Relaxed structures from a DFT study of CCHCCH2O adsorbed on Ru(10-11)

They can include metastable forms and reference structures, such as a clean host or a free molecule. Learned potentials proposed many of the starting structures, and made any amorphous part.

A slab (C4H3ORu56), relaxed in rev-vdW-DF2 with the first 28 atoms held:
64
Lattice="9.7555 0 0 -4.8777 9.4871 0 0 0 22.5" pbc="T T F"
Ru 3.493 0 6
Ru 8.371 1.355 6
Ru 3.493 2.711 6
Ru -1.385 4.066 6
Ru 3.493 5.421 6
Ru -1.385 6.777 6
Ru 3.493 8.132 6
Ru 0.866 0 6.343
Ru 5.743 1.355 6.343
Ru 0.866 2.711 6.343
Ru 5.744 4.066 6.343
Ru 0.866 5.421 6.343
Ru 5.744 6.777 6.343
Ru 0.866 8.132 6.343
Ru 7.241 0 8.058
Ru 2.363 1.355 8.058
Ru 7.241 2.711 8.058
Ru 2.363 4.066 8.058
Ru -2.515 5.421 8.058
Ru 2.363 6.777 8.058
Ru -2.515 8.132 8.058
Ru 4.614 0 8.401
Ru -0.264 1.355 8.401
Ru 4.614 2.711 8.401
Ru -0.264 4.066 8.401
Ru 4.614 5.421 8.401
Ru -0.264 6.777 8.401
Ru 4.614 8.132 8.401
Ru 6.111 1.364 10.132
Ru 6.099 4.057 10.121
Ru 1.219 5.428 10.15
Ru 6.112 6.774 10.119
Ru 1.21 8.152 10.136
Ru -3.638 9.484 10.135
Ru 1.223 2.718 10.173
Ru 8.362 0.027 10.483
Ru 3.472 1.37 10.474
Ru 8.355 2.717 10.508
Ru 3.473 4.075 10.474
Ru -1.412 5.423 10.479
Ru 3.472 6.795 10.476
Ru -1.406 8.136 10.472
Ru 5.007 0.011 12.127
Ru 5.061 2.707 12.137
Ru 5.032 5.418 12.132
Ru 0.119 6.799 12.125
Ru 0.158 1.413 12.245
Ru 0.134 4.111 12.165
Ru 5.001 8.159 12.224
Ru 2.381 0.027 12.425
Ru 2.412 2.736 12.446
Ru 2.363 5.418 12.416
Ru -2.568 6.826 12.41
Ru 7.187 4.116 12.519
Ru 2.337 8.015 12.463
Ru 7.284 1.342 12.574
C 3.662 9.163 13.385
O -1.01 4.261 13.911
C -0.853 1.879 13.992
C 8.342 0.657 14.418
C -0.854 3.137 14.786
H 0.106 3.261 15.324
H 7.802 0.471 15.355
H 8.077 3.152 15.527

A slab (C4H3ORu56), relaxed in rev-vdW-DF2 with the first 28 atoms held:
64
Lattice="9.7555 0 0 -4.8777 9.4871 0 0 0 22.5" pbc="T T F"
Ru 3.493 0 6
Ru 8.371 1.355 6
Ru 3.493 2.711 6
Ru -1.385 4.066 6
Ru 3.493 5.421 6
Ru -1.385 6.777 6
Ru 3.493 8.132 6
Ru 0.866 0 6.343
Ru 5.743 1.355 6.343
Ru 0.866 2.711 6.343
Ru 5.744 4.066 6.343
Ru 0.866 5.421 6.343
Ru 5.744 6.777 6.343
Ru 0.866 8.132 6.343
Ru 7.241 0 8.058
Ru 2.363 1.355 8.058
Ru 7.241 2.711 8.058
Ru 2.363 4.066 8.058
Ru -2.515 5.421 8.058
Ru 2.363 6.777 8.058
Ru -2.515 8.132 8.058
Ru 4.614 0 8.401
Ru -0.264 1.355 8.401
Ru 4.614 2.711 8.401
Ru -0.264 4.066 8.401
Ru 4.614 5.421 8.401
Ru -0.264 6.777 8.401
Ru 4.614 8.132 8.401
Ru 1.212 0.01 10.112
Ru 1.217 2.698 10.112
Ru 1.241 5.411 10.107
Ru 6.09 6.787 10.136
Ru 1.237 8.134 10.145
Ru 6.082 1.355 10.182
Ru 6.091 4.071 10.157
Ru 8.335 0.018 10.477
Ru 3.467 1.355 10.524
Ru 8.332 2.719 10.479
Ru 3.467 4.061 10.486
Ru -1.411 5.431 10.471
Ru 3.473 6.785 10.48
Ru -1.407 8.159 10.479
Ru 0.16 1.354 12.132
Ru 0.151 4.065 12.12
Ru 5.018 5.454 12.131
Ru 5.038 8.154 12.128
Ru 5.013 2.754 12.191
Ru 0.139 6.741 12.161
Ru 5.001 0.007 12.309
Ru 7.275 1.374 12.449
Ru 7.241 4.077 12.42
Ru 2.322 5.463 12.406
Ru 2.397 8.147 12.434
Ru 2.295 2.77 12.508
Ru -2.517 6.727 12.488
Ru 2.363 0.031 12.557
C -1.08 7.893 13.326
O 3.831 2.949 13.919
C 3.768 0.571 14.015
C -0.591 8.788 14.342
C 3.906 1.823 14.802
H 0.066 8.514 15.178
H 4.878 1.861 15.335
H 3.093 1.913 15.548

A slab (C4H3ORu56), relaxed in rev-vdW-DF2 with the first 28 atoms held:
64
Lattice="9.7555 0 0 -4.8777 9.4871 0 0 0 22.5" pbc="T T F"
Ru 3.493 0 6
Ru 8.371 1.355 6
Ru 3.493 2.711 6
Ru -1.385 4.066 6
Ru 3.493 5.421 6
Ru -1.385 6.777 6
Ru 3.493 8.132 6
Ru 0.866 0 6.343
Ru 5.743 1.355 6.343
Ru 0.866 2.711 6.343
Ru 5.744 4.066 6.343
Ru 0.866 5.421 6.343
Ru 5.744 6.777 6.343
Ru 0.866 8.132 6.343
Ru 7.241 0 8.058
Ru 2.363 1.355 8.058
Ru 7.241 2.711 8.058
Ru 2.363 4.066 8.058
Ru -2.515 5.421 8.058
Ru 2.363 6.777 8.058
Ru -2.515 8.132 8.058
Ru 4.614 0 8.401
Ru -0.264 1.355 8.401
Ru 4.614 2.711 8.401
Ru -0.264 4.066 8.401
Ru 4.614 5.421 8.401
Ru -0.264 6.777 8.401
Ru 4.614 8.132 8.401
Ru 1.214 0.004 10.141
Ru 6.117 1.379 10.148
Ru 1.208 2.715 10.149
Ru 6.089 4.074 10.144
Ru 1.237 5.428 10.135
Ru 6.092 6.792 10.126
Ru 1.248 8.13 10.156
Ru 3.482 6.759 10.448
Ru 8.331 0.018 10.505
Ru 3.484 1.359 10.485
Ru 8.351 2.729 10.493
Ru 3.467 4.068 10.493
Ru -1.409 5.438 10.482
Ru -1.401 8.149 10.453
Ru 0.141 1.347 12.143
Ru 5.006 2.743 12.14
Ru 0.138 4.061 12.139
Ru 4.984 5.444 12.142
Ru 4.976 8.13 12.135
Ru 5.054 0.014 12.154
Ru 0.118 6.772 12.182
Ru 2.342 2.702 12.416
Ru 7.209 4.113 12.411
Ru 2.354 5.407 12.438
Ru 2.374 0.016 12.476
Ru 7.279 1.413 12.547
Ru -2.555 6.753 12.46
Ru 2.37 8.12 12.519
C -1.173 8.077 13.292
C 0.98 8.796 13.954
C -0.065 7.788 14.175
O 7.102 1.324 14.462
C 6.375 0.242 15.01
H -0.104 7.091 15.025
H 5.523 0.652 15.593
H 2.156 9.192 15.727

A slab (C4H3ORu56), relaxed in rev-vdW-DF2 with the first 28 atoms held:
64
Lattice="9.7555 0 0 -4.8777 9.4871 0 0 0 22.5" pbc="T T F"
Ru 3.493 0 6
Ru 8.371 1.355 6
Ru 3.493 2.711 6
Ru -1.385 4.066 6
Ru 3.493 5.421 6
Ru -1.385 6.777 6
Ru 3.493 8.132 6
Ru 0.866 0 6.343
Ru 5.743 1.355 6.343
Ru 0.866 2.711 6.343
Ru 5.744 4.066 6.343
Ru 0.866 5.421 6.343
Ru 5.744 6.777 6.343
Ru 0.866 8.132 6.343
Ru 7.241 0 8.058
Ru 2.363 1.355 8.058
Ru 7.241 2.711 8.058
Ru 2.363 4.066 8.058
Ru -2.515 5.421 8.058
Ru 2.363 6.777 8.058
Ru -2.515 8.132 8.058
Ru 4.614 0 8.401
Ru -0.264 1.355 8.401
Ru 4.614 2.711 8.401
Ru -0.264 4.066 8.401
Ru 4.614 5.421 8.401
Ru -0.264 6.777 8.401
Ru 4.614 8.132 8.401
Ru 1.234 0.001 10.148
Ru 6.114 4.077 10.121
Ru 1.218 5.423 10.147
Ru 6.1 6.791 10.146
Ru 6.106 1.369 10.164
Ru 1.228 2.715 10.153
Ru 1.253 8.116 10.156
Ru -1.403 2.74 10.441
Ru 3.494 6.732 10.45
Ru 3.482 1.367 10.491
Ru 3.479 4.043 10.517
Ru -1.405 5.436 10.486
Ru -1.39 8.166 10.506
Ru 3.467 9.468 10.46
Ru 0.087 1.363 12.108
Ru 0.11 4.068 12.132
Ru 5.006 5.439 12.146
Ru 0.121 6.758 12.139
Ru 4.999 8.124 12.123
Ru 5.004 0.027 12.212
Ru 4.998 2.71 12.235
Ru 7.217 4.098 12.408
Ru 2.334 5.412 12.422
Ru -2.534 6.794 12.422
Ru 7.313 1.418 12.497
Ru 2.309 2.782 12.489
Ru 2.38 8.079 12.515
Ru -2.555 9.44 12.486
C 1.62 9.393 13.714
C 4.881 1.468 13.879
O 2.471 1.387 14
C 6.211 1.11 14.404
C 3.684 1.405 14.768
H 6.685 1.494 15.317
H 3.704 0.491 15.393
H 3.645 2.284 15.442

A slab (C4H3ORu56), relaxed in rev-vdW-DF2 with the first 28 atoms held:
64
Lattice="9.7555 0 0 -4.8777 9.4871 0 0 0 22.5" pbc="T T F"
Ru 3.493 0 6
Ru 8.371 1.355 6
Ru 3.493 2.711 6
Ru -1.385 4.066 6
Ru 3.493 5.421 6
Ru -1.385 6.777 6
Ru 3.493 8.132 6
Ru 0.866 0 6.343
Ru 5.743 1.355 6.343
Ru 0.866 2.711 6.343
Ru 5.744 4.066 6.343
Ru 0.866 5.421 6.343
Ru 5.744 6.777 6.343
Ru 0.866 8.132 6.343
Ru 7.241 0 8.058
Ru 2.363 1.355 8.058
Ru 7.241 2.711 8.058
Ru 2.363 4.066 8.058
Ru -2.515 5.421 8.058
Ru 2.363 6.777 8.058
Ru -2.515 8.132 8.058
Ru 4.614 0 8.401
Ru -0.264 1.355 8.401
Ru 4.614 2.711 8.401
Ru -0.264 4.066 8.401
Ru 4.614 5.421 8.401
Ru -0.264 6.777 8.401
Ru 4.614 8.132 8.401
Ru 1.214 0.016 10.133
Ru 1.219 2.709 10.142
Ru 1.216 5.422 10.144
Ru 6.093 6.786 10.148
Ru 1.243 8.131 10.115
Ru 6.123 1.358 10.168
Ru 6.109 4.083 10.164
Ru 3.475 1.372 10.454
Ru 8.323 2.735 10.501
Ru 3.494 4.062 10.493
Ru -1.411 5.436 10.483
Ru 3.472 6.773 10.489
Ru -1.414 8.142 10.473
Ru 3.486 9.469 10.452
Ru 0.088 1.35 12.136
Ru 0.147 4.062 12.133
Ru 5.008 5.465 12.14
Ru 0.129 6.766 12.124
Ru 4.999 8.168 12.143
Ru 5.029 2.751 12.227
Ru 0.1 9.44 12.155
Ru 2.332 2.732 12.443
Ru 2.336 5.427 12.415
Ru -2.547 6.822 12.41
Ru 2.318 8.139 12.416
Ru 2.353 0 12.492
Ru 7.212 1.315 12.531
Ru 7.308 4.143 12.544
C 3.817 1.275 13.271
C 6.026 2.024 14.088
C 4.62 1.898 14.292
O 7.234 4.084 14.464
H 4.152 2.424 15.14
C 6.802 2.879 15.072
H 7.689 2.328 15.443
H 6.175 3.137 15.95
